Relaxed structures: Pm-3m HoRh(110) on Fm-3m Rb2O(110)

2 cells of HoRh(110) on 1 of Rb2O(110), with [1-10] along [1-10]; the film is strained by −0.6% and −0.6% in the plane and +0.8% along its normal. The learned potential PET-MAD placed the film on the substrate, for up to three pairs of terminations. DFT then relaxed up to 6 Å on each side of the interface, with the rest of the substrate held and the rest of the film rigid, and the same atoms of each slab alone.

The interface (10 Ho, 8 O, 16 Rb and 10 Rh atoms), relaxed in r2SCAN+rVV10:
44
Lattice="4.7417 0 0 0 6.7058 0 0 0 43.2" pbc="T T F"
Rb 0.004 1.752 6.85
Rb 4.738 4.96 6.851
O 2.362 3.351 7.215
O 4.736 0 9.163
Rb 2.368 5.045 9.346
Rb 2.371 1.66 9.351
Rb 0 1.676 11.725
O 2.371 3.353 11.725
Rb 0 5.029 11.725
O 0 0 14.096
Rb 2.371 1.676 14.096
Rb 2.371 5.029 14.096
Rb 0 1.676 16.467
O 2.371 3.353 16.467
Rb 0 5.029 16.467
O 0 0 18.838
Rb 2.371 1.676 18.838
Rb 2.371 5.029 18.838
Rb 0 1.709 21.206
O 2.371 3.353 21.151
Rb 4.741 5.037 21.228
Rb 2.37 1.606 23.551
Rb 2.371 4.988 23.6
O 0 6.684 23.82
Ho 4.741 0.03 25.931
Rh 2.369 1.793 26.709
Ho 4.74 3.383 26.72
Rh 2.369 5.004 26.731
Ho 2.368 0.05 28.82
Rh 4.739 1.704 28.971
Ho 2.368 3.402 29.016
Rh 4.739 5.099 28.966
Ho 4.739 0.05 31.33
Rh 2.368 1.726 31.33
Ho 4.739 3.402 31.33
Rh 2.368 5.079 31.33
Ho 2.369 0.05 33.759
Rh 4.738 1.726 33.843
Ho 2.369 3.402 33.759
Rh 4.738 5.079 33.843
Rh 2.367 1.726 35.996
Rh 2.367 5.079 35.996
Ho 4.741 0.051 36.272
Ho 4.741 3.404 36.272

The slab of Fm-3m Rb2O(110) alone (8 O and 16 Rb atoms), relaxed in r2SCAN+rVV10:
24
Lattice="4.7417 0 0 0 6.7058 0 0 0 30.24" pbc="T T F"
Rb 0.004 1.752 6.687
Rb 4.738 4.96 6.688
O 2.362 3.351 7.051
O 4.736 0 9
Rb 2.371 1.66 9.187
Rb 2.368 5.045 9.183
Rb 0 1.676 11.562
O 2.371 3.353 11.562
Rb 0 5.029 11.562
O 0 0 13.932
Rb 2.371 1.676 13.932
Rb 2.371 5.029 13.932
Rb 0 1.676 16.303
O 2.371 3.353 16.303
Rb 0 5.029 16.303
O 0 0 18.674
Rb 2.371 1.676 18.674
Rb 2.371 5.029 18.674
Rb 4.741 1.694 21.038
Rb 0.001 5.007 21.032
O 2.372 3.348 21.204
O 4.739 6.696 23.175
Rb 2.368 1.59 23.5
Rb 2.375 5.087 23.499

The strained slab of Pm-3m HoRh(110) alone (10 Ho and 10 Rh atoms), relaxed in r2SCAN+rVV10:
20
Lattice="4.7417 0 0 0 6.7058 0 0 0 23.04" pbc="T T F"
Ho 4.734 0.058 6.659
Ho 4.734 3.411 6.659
Rh 2.362 1.734 6.935
Rh 2.362 5.087 6.935
Ho 2.363 0.057 9.124
Rh 4.734 1.734 9.079
Ho 2.363 3.41 9.124
Rh 4.734 5.087 9.079
Ho 4.734 0.058 11.518
Rh 2.363 1.734 11.518
Ho 4.734 3.411 11.518
Rh 2.363 5.087 11.518
Ho 2.364 0.058 13.947
Ho 2.364 3.411 13.947
Rh 4.733 1.734 14.031
Rh 4.733 5.087 14.031
Rh 2.362 1.734 16.184
Rh 2.362 5.087 16.184
Ho 4.736 0.059 16.459
Ho 4.736 3.412 16.459
